Relaxed surfaces of CdGeCu2Te4 (I-42m)

Miller indices refer to the conventional cell with roughly a = 6.1 Å, c = 11.8 Å. A slab's termination, or an adsorbate's site, needn't be the most stable one. Unless it was free, the lattice is the bulk crystal's, which may come from another functional.

A (102) slab with H added as an adsorbate (4 Cd, 8 Cu, 4 Ge, 1 H and 16 Te atoms), relaxed in RPBE with the first 16 atoms held:
33
Lattice="6.3321 0 0 0 17.6386 0 0 0 21.3399" pbc="T T F"
Te 1.395 4.466 5.825
Te 1.825 8.607 5.853
Te 1.497 17.279 6.034
Te 1.668 13.057 6.065
Cd 2.764 2.184 6.634
Ge 2.902 10.855 6.646
Cu 2.808 6.4 6.681
Cu 2.866 15.221 6.734
Cu 0.305 4.071 8.155
Cd 0.126 8.391 8.243
Cu 0.164 12.968 8.222
Te 4.949 15.086 8.203
Te 4.791 6.055 8.299
Ge 0.097 17.367 8.297
Te 4.833 10.896 8.419
Te 4.985 2.005 8.477
Te 1.82 4.003 10.364
Te 1.64 12.75 10.383
Ge 3.267 6.301 10.541
Te 1.647 17.511 10.522
Te 1.766 8.582 10.633
Cu 3.332 10.725 10.634
Cu 3.436 1.899 10.689
Cd 3.37 15.112 10.68
Cu 6.026 8.489 12.114
Cd 5.927 3.842 12.206
Cu 6.021 17.218 12.155
Ge 0.085 12.801 12.542
Te 4.841 10.681 12.738
Te 4.667 6.395 12.792
Te 4.58 1.538 12.985
Te 4.997 15.014 13.031
H 1.089 12.731 13.732

A (102) slab with H added as an adsorbate (4 Cd, 8 Cu, 4 Ge, 1 H and 16 Te atoms), relaxed in RPBE with the first 16 atoms held:
33
Lattice="6.3321 0 0 0 17.6386 0 0 0 21.3399" pbc="T T F"
Te 1.395 4.466 5.825
Te 1.825 8.607 5.853
Te 1.497 17.279 6.034
Te 1.668 13.057 6.065
Cd 2.764 2.184 6.634
Ge 2.902 10.855 6.646
Cu 2.808 6.4 6.681
Cu 2.866 15.221 6.734
Cu 0.305 4.071 8.155
Cd 0.126 8.391 8.243
Cu 0.164 12.968 8.222
Te 4.949 15.086 8.203
Te 4.791 6.055 8.299
Ge 0.097 17.367 8.297
Te 4.833 10.896 8.419
Te 4.985 2.005 8.477
Te 1.822 4.032 10.344
Ge 3.24 6.354 10.516
Te 1.536 12.73 10.454
Te 1.749 17.473 10.453
Cu 3.443 1.966 10.65
Cu 3.264 10.78 10.564
Te 1.727 8.607 10.658
Cd 3.376 14.947 10.68
Cu 0.037 16.567 12.035
Cu 5.972 8.497 12.113
Cd 5.973 4.043 12.157
H 5.685 0.572 12.589
Te 4.778 10.666 12.667
Te 4.595 6.43 12.805
Ge 0.266 12.665 12.921
Te 4.509 1.791 13.025
Te 4.904 14.858 13.089

A (102) slab with H added as an adsorbate (4 Cd, 8 Cu, 4 Ge, 1 H and 16 Te atoms), relaxed in RPBE with the first 16 atoms held:
33
Lattice="6.3321 0 0 0 17.6386 0 0 0 21.3399" pbc="T T F"
Te 1.395 4.466 5.825
Te 1.825 8.607 5.853
Te 1.497 17.279 6.034
Te 1.668 13.057 6.065
Cd 2.764 2.184 6.634
Ge 2.902 10.855 6.646
Cu 2.808 6.4 6.681
Cu 2.866 15.221 6.734
Cu 0.305 4.071 8.155
Cd 0.126 8.391 8.243
Cu 0.164 12.968 8.222
Te 4.949 15.086 8.203
Te 4.791 6.055 8.299
Ge 0.097 17.367 8.297
Te 4.833 10.896 8.419
Te 4.985 2.005 8.477
Cu 2.952 1.859 9.999
Te 1.743 4.082 10.403
Ge 3.262 6.345 10.516
Te 1.551 12.761 10.452
Te 1.592 17.396 10.546
Cu 3.254 10.784 10.569
Te 1.73 8.596 10.684
Cd 3.385 14.994 10.673
Cu 5.963 8.522 12.153
Cd 6.144 4.038 12.546
Cu 6.199 17.177 12.499
Te 4.793 10.727 12.662
Te 4.606 6.407 12.828
Ge 0.233 12.797 12.883
Te 4.918 15.037 13.046
Te 6.079 1.643 14.089
H 1.418 1.761 14.206

A (102) slab (4 Cd, 8 Cu, 4 Ge and 16 Te atoms), relaxed in RPBE with the first 16 atoms held:
32
Lattice="6.3321 0 0 0 17.6386 0 0 0 21.3399" pbc="T T F"
Te 1.395 4.466 5.825
Te 1.825 8.607 5.853
Te 1.497 17.279 6.034
Te 1.668 13.057 6.065
Cd 2.764 2.184 6.634
Ge 2.902 10.855 6.646
Cu 2.808 6.4 6.681
Cu 2.866 15.221 6.734
Cu 0.305 4.071 8.155
Cd 0.126 8.391 8.243
Cu 0.164 12.968 8.222
Te 4.949 15.086 8.203
Te 4.791 6.055 8.299
Ge 0.097 17.367 8.297
Te 4.833 10.896 8.419
Te 4.985 2.005 8.477
Te 1.803 3.995 10.353
Te 1.6 12.76 10.429
Ge 3.259 6.29 10.538
Te 1.635 17.505 10.526
Cu 3.251 10.735 10.555
Cu 3.411 1.898 10.661
Te 1.744 8.571 10.66
Cd 3.343 15.109 10.669
Cu 5.972 8.489 12.103
Cu 5.987 17.184 12.149
Cd 5.917 3.831 12.195
Te 4.767 10.678 12.672
Ge 0.13 12.76 12.711
Te 4.654 6.369 12.788
Te 4.565 1.526 12.95
Te 4.964 15.015 13.034

A (102) slab with CO added as an adsorbate (1 C, 4 Cd, 8 Cu, 4 Ge, 1 O and 16 Te atoms), relaxed in RPBE with the first 16 atoms held:
34
Lattice="6.3321 0 0 0 17.6386 0 0 0 21.3399" pbc="T T F"
Te 1.395 4.466 5.825
Te 1.825 8.607 5.853
Te 1.497 17.279 6.034
Te 1.668 13.057 6.065
Cd 2.764 2.184 6.634
Ge 2.902 10.855 6.646
Cu 2.808 6.4 6.681
Cu 2.866 15.221 6.734
Cu 0.305 4.071 8.155
Cd 0.126 8.391 8.243
Cu 0.164 12.968 8.222
Te 4.949 15.086 8.203
Te 4.791 6.055 8.299
Ge 0.097 17.367 8.297
Te 4.833 10.896 8.419
Te 4.985 2.005 8.477
Te 1.836 4.027 10.358
Te 1.678 12.746 10.411
Ge 3.293 6.298 10.548
Te 1.611 17.578 10.547
Cu 3.283 10.611 10.561
Cd 3.302 15.258 10.607
Cu 3.462 1.942 10.679
Te 1.731 8.512 10.667
Cd 5.928 3.789 12.18
Ge 6.104 12.751 12.202
Cu 5.955 17.175 12.157
Cu 0.065 8.357 12.746
Te 4.839 10.561 12.678
Te 4.676 6.334 12.806
Te 4.565 1.503 12.991
Te 4.993 14.971 13.007
C 0.986 8.399 14.373
O 1.508 8.445 15.396

A (102) slab with CO added as an adsorbate (1 C, 4 Cd, 8 Cu, 4 Ge, 1 O and 16 Te atoms), relaxed in RPBE with the first 16 atoms held:
34
Lattice="6.3321 0 0 0 17.6386 0 0 0 21.3399" pbc="T T F"
Te 1.395 4.466 5.825
Te 1.825 8.607 5.853
Te 1.497 17.279 6.034
Te 1.668 13.057 6.065
Cd 2.764 2.184 6.634
Ge 2.902 10.855 6.646
Cu 2.808 6.4 6.681
Cu 2.866 15.221 6.734
Cu 0.305 4.071 8.155
Cd 0.126 8.391 8.243
Cu 0.164 12.968 8.222
Te 4.949 15.086 8.203
Te 4.791 6.055 8.299
Ge 0.097 17.367 8.297
Te 4.833 10.896 8.419
Te 4.985 2.005 8.477
Te 1.829 4.007 10.351
Te 1.666 12.729 10.411
Ge 3.265 6.279 10.54
Te 1.769 8.548 10.647
Cu 3.331 10.646 10.609
Cd 3.27 15.266 10.556
Te 1.604 17.58 10.563
Cu 3.45 1.89 10.66
Cu 6.011 8.432 12.114
Cd 5.934 3.828 12.191
Ge 6.067 12.785 12.165
Cu 0.095 17.258 12.746
Te 4.652 6.358 12.804
Te 4.821 10.608 12.773
Te 4.963 14.991 12.931
Te 4.606 1.513 12.951
C 1.13 17.196 14.305
O 1.594 17.199 15.357

A (102) slab (4 Cd, 8 Cu, 4 Ge and 16 Te atoms), relaxed in RPBE with the first 16 atoms held:
32
Lattice="6.3321 0 0 0 17.6386 0 0 0 21.3399" pbc="T T F"
Te 1.395 4.466 5.825
Te 1.825 8.607 5.853
Te 1.497 17.279 6.034
Te 1.668 13.057 6.065
Cd 2.764 2.184 6.634
Ge 2.902 10.855 6.646
Cu 2.808 6.4 6.681
Cu 2.866 15.221 6.734
Cu 0.305 4.071 8.155
Cd 0.126 8.391 8.243
Cu 0.164 12.968 8.222
Te 4.949 15.086 8.203
Te 4.791 6.055 8.299
Ge 0.097 17.367 8.297
Te 4.833 10.896 8.419
Te 4.985 2.005 8.477
Te 1.826 4.015 10.351
Te 1.676 12.73 10.412
Ge 3.281 6.279 10.547
Te 1.607 17.579 10.549
Te 1.784 8.543 10.643
Cu 3.343 10.651 10.621
Cd 3.289 15.257 10.601
Cu 3.464 1.942 10.681
Cu 6.044 8.4 12.126
Cd 5.928 3.796 12.184
Ge 6.083 12.762 12.18
Cu 5.952 17.187 12.161
Te 4.669 6.34 12.812
Te 4.843 10.576 12.778
Te 4.559 1.514 12.998
Te 4.984 14.981 12.999
